Relaxed structures: Fd-3m YNi2(111) on I4/mmm Ba2PbO4(001)

5 cells of YNi2(111) on 6 of Ba2PbO4(001), with [1-21] along [010]; the film is strained by +3.0% and −0.9% in the plane and −0.6% along its normal. The learned potential PET-MAD placed the film on the substrate, for up to three pairs of terminations. DFT then relaxed up to 6 Å on each side of the interface, with the rest of the substrate held and the rest of the film rigid, and the same atoms of each slab alone.

The interface (36 Ba, 60 Ni, 72 O, 18 Pb and 30 Y atoms), relaxed in r2SCAN+rVV10:
216
Lattice="-8.6206 0 0 -4.3103 -12.931 0 0 0 46.08" pbc="T T F"
O -8.627 -12.927 7.111
O -4.316 -12.927 7.111
O -8.627 -8.617 7.111
O -4.316 -8.617 7.111
O -8.627 -4.306 7.111
O -4.316 -4.306 7.111
Ba -10.776 -10.778 7.328
Ba -6.466 -10.778 7.328
Ba -6.466 -6.468 7.328
Ba -2.156 -6.468 7.328
Ba -6.466 -2.157 7.328
Ba -2.156 -2.157 7.328
Pb -8.623 -12.929 9.238
Pb -4.312 -12.929 9.238
O -8.631 -10.774 9.227
O -4.321 -10.774 9.227
O -10.778 -8.625 9.23
Pb -8.623 -8.619 9.238
O -6.468 -8.625 9.23
Pb -4.312 -8.619 9.238
O -8.631 -6.464 9.227
O -4.321 -6.464 9.227
Pb -8.623 -4.308 9.238
O -6.468 -4.315 9.23
Pb -4.312 -4.308 9.238
O -2.158 -4.315 9.23
O -8.631 -2.154 9.227
O -4.321 -2.154 9.227
O -6.468 -0.004 9.23
O -2.158 -0.004 9.23
Ba -10.783 -10.78 11.161
Ba -6.473 -10.78 11.161
Ba -6.473 -6.469 11.161
Ba -2.162 -6.469 11.161
Ba -6.473 -2.159 11.161
Ba -2.162 -2.159 11.161
O -8.622 -12.924 11.394
O -4.312 -12.924 11.394
O -8.622 -8.614 11.394
O -4.312 -8.614 11.394
O -8.622 -4.303 11.394
O -4.312 -4.303 11.394
O -10.776 -10.776 13.694
O -6.465 -10.776 13.694
O -6.466 -6.465 13.694
O -2.155 -6.465 13.694
O -6.465 -2.155 13.694
O -2.155 -2.155 13.694
Ba -8.621 -8.621 13.937
Ba -4.31 -8.621 13.937
Ba -8.621 -4.31 13.937
Ba -4.31 -4.31 13.937
Ba -4.31 0 13.937
Ba 0 0 13.937
Pb -10.776 -10.776 15.855
O -8.621 -10.776 15.855
Pb -6.465 -10.776 15.855
O -4.31 -10.776 15.855
O -10.776 -8.621 15.855
O -6.466 -8.621 15.855
O -8.621 -6.465 15.855
Pb -6.466 -6.465 15.855
O -4.31 -6.465 15.855
Pb -2.155 -6.465 15.855
O -6.465 -4.31 15.855
O -2.155 -4.31 15.855
O -8.621 -2.155 15.855
Pb -6.465 -2.155 15.855
O -4.31 -2.155 15.855
Pb -2.155 -2.155 15.855
O -6.466 0 15.855
O -2.155 0 15.855
Ba -8.621 -8.621 17.772
Ba -4.31 -8.621 17.772
Ba -8.621 -4.31 17.772
Ba -4.31 -4.31 17.772
Ba -4.31 0 17.772
Ba 0 0 17.772
O -10.776 -10.776 18.015
O -6.465 -10.776 18.015
O -6.466 -6.465 18.015
O -2.155 -6.465 18.015
O -6.465 -2.155 18.015
O -2.155 -2.155 18.015
O -4.377 -4.86 20.207
O -12.681 -12.846 20.269
O -8.448 -8.761 20.328
O -8.847 -12.546 20.395
O -8.454 -4.207 20.407
O -4.41 -8.477 20.453
Ba -6.447 -6.526 20.492
Ba -1.928 -2.17 20.547
Ba -6.59 -2.081 20.493
Ba -6.554 -10.809 20.583
Ba -10.753 -10.731 20.561
Ba -2.224 -6.481 20.596
O -4.246 -2.229 21.624
Pb -4.396 -4.238 22.224
Pb -12.896 -12.856 22.397
Pb -8.53 -8.613 22.469
O -8.421 -6.525 22.462
O -8.574 -2.001 22.485
Pb -4.41 -0.053 22.54
O -4.406 -10.797 22.608
Pb -8.51 -4.263 22.629
O -2.08 -0.012 22.584
Pb -4.373 -8.545 22.679
O -2.308 -4.224 22.661
O -8.648 -10.693 22.756
O -10.595 -8.401 22.938
O -4.4 -6.246 22.856
O -6.238 -3.971 23.206
O -10.972 -12.76 23.262
O -6.636 -8.658 23.434
Ba -2.321 -2.124 24.306
Ba -2.192 -6.185 24.439
Ba -6.462 -10.996 24.62
Ba -10.772 -10.514 24.588
Ba -6.436 -6.326 24.688
Ba -6.701 -1.926 24.811
O -9.049 -1.303 25.624
O -4.209 -5.754 26.104
O -8.583 -5.559 26.14
O -4.314 -2.485 26.062
O -8.573 -10.604 26.182
O -4.266 -10.622 26.186
Ni -7.871 -4.362 27.4
Y -4.835 -4.128 27.386
Ni -12.151 -11.737 27.493
Ni -7.875 -9.43 27.455
Ni -3.531 -6.723 27.507
Ni -3.621 -1.557 27.483
Y -4.881 -9.208 27.635
Y -0.606 -1.423 27.638
Y -9.203 -11.965 27.685
Y -9.19 -6.886 27.682
Ni -7.088 -2.858 29.247
Ni -7.089 -8.017 29.331
Ni -7.09 -0.268 29.319
Ni -4.94 -11.888 29.423
Ni -11.38 -10.622 29.418
Ni -7.06 -10.587 29.406
Ni -9.238 -9.34 29.438
Ni -2.77 -8.051 29.377
Ni -4.936 -6.735 29.426
Ni -2.745 -5.452 29.387
Ni -7.081 -5.428 29.367
Ni -9.24 -4.135 29.372
Ni -2.778 -2.833 29.372
Ni -4.952 -1.546 29.418
Ni -2.786 -0.244 29.36
Y -4.937 -4.133 30.72
Y -4.927 -9.306 30.841
Y -0.607 -1.565 30.802
Y -9.24 -11.913 30.858
Y -9.241 -6.72 30.851
Ni -2.075 -4.139 31.348
Ni -6.4 -11.91 31.374
Ni -10.711 -9.314 31.388
Ni -6.414 -6.733 31.363
Ni -6.413 -1.569 31.357
Y -7.822 -4.132 31.843
Y -12.158 -11.913 31.86
Y -7.839 -9.306 31.858
Y -3.541 -6.706 31.86
Y -3.523 -1.576 31.86
Ni -7.844 -11.894 33.392
Ni -9.996 -10.605 33.391
Ni -5.686 -10.605 33.386
Ni -3.533 -9.307 33.392
Ni -9.996 -8.019 33.386
Ni -5.686 -8.019 33.391
Ni -7.844 -6.721 33.392
Ni -9.996 -5.432 33.391
Ni -5.686 -5.433 33.386
Ni -3.533 -4.135 33.392
Ni -5.686 -2.846 33.391
Ni -1.376 -2.847 33.386
Ni -7.844 -1.549 33.392
Ni -5.686 -0.261 33.386
Ni -1.375 -0.26 33.391
Y -12.144 -11.896 34.915
Y -7.833 -9.309 34.915
Y -3.523 -6.723 34.915
Y -7.833 -4.137 34.915
Y -3.523 -1.551 34.915
Ni -9.293 -11.897 35.413
Ni -4.983 -9.31 35.413
Ni -9.293 -6.724 35.413
Ni -4.983 -4.138 35.413
Ni -0.673 -1.552 35.413
Y -6.43 -11.895 35.881
Y -10.74 -9.308 35.881
Y -6.43 -6.722 35.881
Y -2.12 -4.136 35.881
Y -6.43 -1.55 35.881
Ni -10.75 -11.897 37.425
Ni -8.589 -10.61 37.414
Ni -4.275 -10.596 37.415
Ni -6.439 -9.311 37.425
Ni -8.585 -8.01 37.415
Ni -4.279 -8.024 37.414
Ni -10.75 -6.725 37.425
Ni -8.589 -5.438 37.414
Ni -4.275 -5.424 37.415
Ni -6.439 -4.139 37.425
Ni -4.279 -2.851 37.414
Ni -8.585 -2.837 37.415
Ni -2.129 -1.553 37.425
Ni -8.589 -0.265 37.414
Ni -4.275 -0.251 37.415
Y -6.392 -11.895 38.917
Y -10.702 -9.309 38.917
Y -6.392 -6.722 38.917
Y -2.082 -4.136 38.917
Y -6.392 -1.55 38.917

The strained slab of Fd-3m YNi2(111) alone (60 Ni and 30 Y atoms), relaxed in r2SCAN+rVV10:
90
Lattice="-8.6206 0 0 -4.3103 -12.931 0 0 0 25.6" pbc="T T F"
Ni -12.106 -11.874 7.133
Ni -7.795 -9.288 7.133
Ni -3.485 -6.702 7.133
Ni -7.795 -4.115 7.133
Ni -3.485 -1.529 7.133
Y -9.227 -11.873 7.202
Y -4.917 -9.287 7.202
Y -9.227 -6.7 7.202
Y -4.917 -4.114 7.202
Y -0.606 -1.528 7.202
Ni -4.958 -11.875 8.939
Ni -11.399 -10.559 8.935
Ni -7.089 -10.604 8.935
Ni -9.269 -9.289 8.939
Ni -7.089 -7.973 8.935
Ni -2.779 -8.018 8.935
Ni -4.958 -6.702 8.939
Ni -7.089 -5.431 8.935
Ni -2.779 -5.387 8.935
Ni -9.268 -4.116 8.939
Ni -7.089 -2.801 8.935
Ni -2.779 -2.845 8.935
Ni -4.958 -1.53 8.939
Ni -7.089 -0.259 8.935
Ni -2.779 -0.214 8.935
Y -9.253 -11.875 10.387
Y -4.942 -9.289 10.387
Y -9.253 -6.703 10.387
Y -4.942 -4.117 10.387
Y -0.632 -1.531 10.387
Ni -6.396 -11.876 10.942
Ni -10.706 -9.29 10.942
Ni -6.396 -6.704 10.942
Ni -2.086 -4.118 10.942
Ni -6.396 -1.531 10.942
Y -12.16 -11.875 11.409
Y -7.85 -9.289 11.409
Y -3.54 -6.703 11.409
Y -7.85 -4.117 11.409
Y -3.54 -1.531 11.409
Ni -5.694 -10.583 12.949
Ni -10.004 -7.997 12.949
Ni -5.694 -5.41 12.949
Ni -1.384 -2.824 12.949
Ni -5.694 -0.238 12.949
Ni -7.852 -11.871 12.955
Ni -10.004 -10.582 12.954
Ni -3.541 -9.285 12.955
Ni -5.694 -7.996 12.954
Ni -7.852 -6.699 12.955
Ni -10.004 -5.41 12.954
Ni -3.541 -4.113 12.955
Ni -5.694 -2.824 12.954
Ni -7.852 -1.526 12.955
Ni -1.383 -0.238 12.954
Y -12.152 -11.873 14.479
Y -7.841 -9.287 14.479
Y -3.531 -6.701 14.479
Y -7.841 -4.114 14.479
Y -3.531 -1.528 14.479
Ni -9.301 -11.874 14.976
Ni -4.991 -9.288 14.976
Ni -9.301 -6.702 14.976
Ni -4.991 -4.115 14.976
Ni -0.681 -1.529 14.976
Y -6.438 -11.872 15.444
Y -10.748 -9.286 15.444
Y -6.438 -6.7 15.444
Y -2.128 -4.114 15.444
Y -6.438 -1.527 15.444
Ni -10.758 -11.875 16.988
Ni -8.597 -10.587 16.977
Ni -4.283 -10.573 16.978
Ni -6.447 -9.289 16.988
Ni -8.593 -7.987 16.978
Ni -4.287 -8.001 16.977
Ni -10.758 -6.702 16.988
Ni -8.597 -5.415 16.977
Ni -4.283 -5.401 16.978
Ni -6.447 -4.116 16.988
Ni -8.593 -2.815 16.978
Ni -4.287 -2.829 16.977
Ni -2.137 -1.53 16.988
Ni -8.597 -0.243 16.977
Ni -4.283 -0.229 16.978
Y -6.4 -11.872 18.48
Y -10.71 -9.286 18.48
Y -6.4 -6.7 18.48
Y -2.09 -4.114 18.48
Y -6.4 -1.528 18.48

The interface (36 Ba, 60 Ni, 72 O, 18 Pb and 30 Y atoms), relaxed in r2SCAN+rVV10:
216
Lattice="-8.6206 0 0 -4.3103 -12.931 0 0 0 46.08" pbc="T T F"
O -8.627 -12.927 7.041
O -4.316 -12.927 7.041
O -8.627 -8.617 7.041
O -4.316 -8.617 7.041
O -8.627 -4.306 7.041
O -4.316 -4.306 7.041
Ba -10.776 -10.778 7.258
Ba -6.466 -10.778 7.258
Ba -6.466 -6.468 7.258
Ba -2.156 -6.468 7.258
Ba -6.466 -2.157 7.258
Ba -2.156 -2.157 7.258
Pb -8.623 -12.929 9.168
Pb -4.312 -12.929 9.168
O -8.631 -10.774 9.158
O -4.321 -10.774 9.158
O -10.778 -8.625 9.16
Pb -8.623 -8.619 9.168
O -6.468 -8.625 9.16
Pb -4.312 -8.619 9.168
O -8.631 -6.464 9.158
O -4.321 -6.464 9.158
Pb -8.623 -4.308 9.168
O -6.468 -4.315 9.16
Pb -4.312 -4.308 9.168
O -2.158 -4.315 9.16
O -8.631 -2.154 9.158
O -4.321 -2.154 9.158
O -6.468 -0.004 9.16
O -2.158 -0.004 9.16
Ba -10.783 -10.78 11.091
Ba -6.473 -10.78 11.091
Ba -6.473 -6.469 11.091
Ba -2.162 -6.469 11.091
Ba -6.473 -2.159 11.091
Ba -2.162 -2.159 11.091
O -8.622 -12.924 11.325
O -4.312 -12.924 11.325
O -8.622 -8.614 11.325
O -4.312 -8.614 11.325
O -8.622 -4.303 11.325
O -4.312 -4.303 11.325
O -10.776 -10.776 13.624
O -6.465 -10.776 13.624
O -6.466 -6.465 13.624
O -2.155 -6.465 13.624
O -6.465 -2.155 13.624
O -2.155 -2.155 13.624
Ba -8.621 -8.621 13.867
Ba -4.31 -8.621 13.867
Ba -8.621 -4.31 13.867
Ba -4.31 -4.31 13.867
Ba -4.31 0 13.867
Ba 0 0 13.867
Pb -10.776 -10.776 15.785
O -8.621 -10.776 15.785
Pb -6.465 -10.776 15.785
O -4.31 -10.776 15.785
O -10.776 -8.621 15.785
O -6.466 -8.621 15.785
O -8.621 -6.465 15.785
Pb -6.466 -6.465 15.785
O -4.31 -6.465 15.785
Pb -2.155 -6.465 15.785
O -6.465 -4.31 15.785
O -2.155 -4.31 15.785
O -8.621 -2.155 15.785
Pb -6.465 -2.155 15.785
O -4.31 -2.155 15.785
Pb -2.155 -2.155 15.785
O -6.466 0 15.785
O -2.155 0 15.785
Ba -8.621 -8.621 17.702
Ba -4.31 -8.621 17.702
Ba -8.621 -4.31 17.702
Ba -4.31 -4.31 17.702
Ba -4.31 0 17.702
Ba 0 0 17.702
O -10.776 -10.776 17.946
O -6.465 -10.776 17.946
O -6.466 -6.465 17.946
O -2.155 -6.465 17.946
O -6.465 -2.155 17.946
O -2.155 -2.155 17.946
O -8.602 -12.889 20.217
O -4.305 -8.587 20.218
O -8.623 -4.227 20.216
O -0.034 -0.063 20.191
O -8.627 -8.8 20.299
O -4.318 -4.242 20.301
Ba -10.727 -10.769 20.475
Ba -6.51 -10.783 20.471
Ba -6.437 -6.46 20.503
Ba -2.179 -6.466 20.502
Ba -6.458 -2.16 20.475
Ba -2.163 -2.144 20.471
O -4.309 -10.801 22.337
O -8.618 -6.41 22.314
Pb -0.003 -0.003 22.33
Pb -8.621 -12.928 22.371
Pb -4.309 -8.658 22.354
O -4.31 -6.534 22.44
Pb -8.623 -4.285 22.351
O -8.625 -2.139 22.422
O -6.479 -0.004 22.414
O -6.458 -12.928 22.459
Pb -8.619 -8.649 22.53
Pb -4.31 -4.283 22.536
O -4.307 -2.031 22.717
O -8.624 -10.903 22.78
O -10.891 -8.696 22.847
O -6.346 -8.693 22.855
O -6.586 -4.257 22.86
O -2.034 -4.261 22.878
O -4.304 -12.907 24.486
Ba -10.914 -10.995 24.457
Ba -6.314 -10.979 24.453
Ba -6.459 -6.464 24.478
Ba -2.177 -6.484 24.481
Ba -2.005 -1.954 24.452
Ba -6.607 -1.938 24.451
O -4.375 -0.019 25.37
O -4.301 -9.674 25.507
O -8.612 -3.209 25.532
O -8.624 -7.444 25.571
O -4.315 -5.465 25.582
Y -4.337 -0.009 27.403
Y -4.295 -9.866 27.511
Y -8.616 -7.775 27.545
Y -8.607 -3.022 27.531
Y -4.307 -5.143 27.557
Ni -10.784 -11.628 29.138
Ni -6.457 -11.615 29.149
Ni -6.472 -1.296 29.144
Ni -12.908 -12.928 29.162
Ni -8.606 -10.359 29.158
Ni -10.756 -9.022 29.218
Ni -6.477 -9.05 29.213
Ni -10.774 -6.47 29.215
Ni -6.464 -6.454 29.216
Ni -6.449 -3.901 29.224
Ni -2.167 -3.874 29.222
Ni -4.297 -2.567 29.163
Ni -2.149 -1.311 29.151
Ni -4.295 -7.677 29.252
Ni -8.605 -5.244 29.253
Y -8.615 -12.927 30.573
Y -4.307 -10.365 30.619
Y -8.618 -2.56 30.632
Y -8.62 -7.776 30.677
Y -4.31 -5.151 30.682
Ni -5.756 -12.93 31.115
Ni -10.065 -10.36 31.139
Ni -5.756 -2.568 31.142
Ni -5.774 -7.763 31.169
Ni -10.084 -5.169 31.171
Y -11.514 -12.926 31.66
Y -7.21 -10.369 31.681
Y -2.916 -7.767 31.697
Y -7.227 -5.161 31.698
Y -2.903 -2.555 31.683
Ni -7.219 -12.926 33.191
Ni -9.371 -11.637 33.19
Ni -5.061 -11.638 33.185
Ni -11.529 -10.34 33.191
Ni -9.372 -9.052 33.185
Ni -5.061 -9.051 33.19
Ni -7.219 -7.754 33.191
Ni -9.372 -6.465 33.19
Ni -5.061 -6.465 33.185
Ni -2.909 -5.168 33.191
Ni -9.372 -3.879 33.185
Ni -5.061 -3.879 33.19
Ni -7.219 -2.581 33.191
Ni -5.061 -1.293 33.185
Ni -0.751 -1.293 33.19
Y -11.524 -12.929 34.737
Y -7.214 -10.343 34.737
Y -2.904 -7.757 34.737
Y -7.214 -5.17 34.737
Y -2.904 -2.584 34.737
Ni -8.669 -12.93 35.19
Ni -4.358 -10.343 35.19
Ni -8.669 -7.757 35.19
Ni -4.358 -5.171 35.19
Ni -8.669 -2.585 35.19
Y -5.813 -12.929 35.744
Y -10.123 -10.343 35.744
Y -5.813 -7.756 35.744
Y -10.123 -5.17 35.744
Y -5.813 -2.584 35.744
Ni -10.102 -12.93 37.205
Ni -7.981 -11.657 37.208
Ni -12.29 -11.613 37.208
Ni -5.792 -10.343 37.205
Ni -3.671 -9.071 37.208
Ni -7.98 -9.027 37.208
Ni -10.102 -7.757 37.205
Ni -7.981 -6.485 37.208
Ni -3.67 -6.441 37.208
Ni -5.792 -5.171 37.205
Ni -7.98 -3.855 37.208
Ni -3.671 -3.899 37.208
Ni -1.482 -2.585 37.205
Ni -7.981 -1.313 37.208
Ni -3.67 -1.269 37.208
Y -5.831 -12.93 38.923
Y -10.141 -10.343 38.923
Y -5.831 -7.757 38.923
Y -10.141 -5.171 38.923
Y -5.831 -2.585 38.923
Ni -11.572 -12.925 39.02
Ni -7.262 -10.339 39.02
Ni -2.951 -7.752 39.02
Ni -7.262 -5.166 39.02
Ni -2.951 -2.58 39.02

The strained slab of Fd-3m YNi2(111) alone (60 Ni and 30 Y atoms), relaxed in r2SCAN+rVV10:
90
Lattice="-8.6206 0 0 -4.3103 -12.931 0 0 0 25.6" pbc="T T F"
Y -4.304 -10.346 7.179
Y -8.649 -7.697 7.177
Y -4.252 -5.112 7.184
Y -8.607 -2.603 7.184
Y -4.282 -0.063 7.182
Ni -10.772 -11.643 8.678
Ni -6.468 -11.633 8.677
Ni -8.604 -10.336 8.685
Ni -6.466 -9.055 8.671
Ni -10.775 -9.04 8.677
Ni -4.295 -7.755 8.682
Ni -6.461 -6.45 8.682
Ni -2.157 -6.46 8.674
Ni -8.604 -5.161 8.678
Ni -6.457 -3.885 8.677
Ni -2.145 -3.864 8.685
Ni -4.291 -2.58 8.689
Ni -6.46 -1.284 8.677
Ni -2.146 -1.3 8.682
Ni -8.603 0.001 8.679
Y -8.625 -12.918 10.205
Y -4.306 -10.318 10.196
Y -8.611 -7.776 10.194
Y -4.321 -5.174 10.209
Y -8.613 -2.574 10.209
Ni -5.761 -12.927 10.668
Ni -10.068 -10.342 10.667
Ni -5.758 -7.757 10.665
Ni -10.073 -5.17 10.669
Ni -5.764 -2.584 10.67
Y -11.536 -12.912 11.177
Y -7.207 -10.346 11.184
Y -2.895 -7.747 11.183
Y -7.231 -5.177 11.178
Y -2.911 -2.582 11.177
Ni -7.221 -12.922 12.708
Ni -9.374 -11.634 12.707
Ni -5.064 -11.634 12.702
Ni -11.531 -10.336 12.708
Ni -9.374 -9.048 12.702
Ni -5.063 -9.048 12.707
Ni -7.221 -7.75 12.708
Ni -9.374 -6.461 12.707
Ni -5.064 -6.462 12.702
Ni -2.911 -5.164 12.708
Ni -9.374 -3.876 12.702
Ni -5.063 -3.875 12.707
Ni -7.221 -2.578 12.708
Ni -5.064 -1.289 12.702
Ni -0.753 -1.289 12.707
Y -11.526 -12.925 14.255
Y -7.216 -10.339 14.255
Y -2.906 -7.753 14.255
Y -7.216 -5.167 14.255
Y -2.906 -2.581 14.255
Ni -8.671 -12.926 14.707
Ni -4.361 -10.34 14.707
Ni -8.671 -7.753 14.707
Ni -4.36 -5.167 14.707
Ni -8.671 -2.581 14.707
Y -5.815 -12.925 15.262
Y -10.126 -10.339 15.262
Y -5.815 -7.753 15.262
Y -10.126 -5.167 15.262
Y -5.815 -2.58 15.262
Ni -10.104 -12.926 16.722
Ni -7.983 -11.654 16.725
Ni -12.292 -11.61 16.725
Ni -5.794 -10.34 16.722
Ni -3.673 -9.068 16.725
Ni -7.982 -9.024 16.725
Ni -10.104 -7.754 16.722
Ni -7.983 -6.481 16.725
Ni -3.672 -6.438 16.725
Ni -5.794 -5.167 16.722
Ni -7.982 -3.851 16.725
Ni -3.673 -3.895 16.725
Ni -1.484 -2.581 16.722
Ni -7.983 -1.309 16.725
Ni -3.672 -1.265 16.725
Y -5.833 -12.926 18.441
Y -10.143 -10.34 18.441
Y -5.833 -7.753 18.441
Y -10.143 -5.167 18.441
Y -5.833 -2.581 18.441
Ni -11.574 -12.921 18.537
Ni -7.264 -10.335 18.537
Ni -2.954 -7.749 18.537
Ni -7.264 -5.163 18.537
Ni -2.954 -2.576 18.537
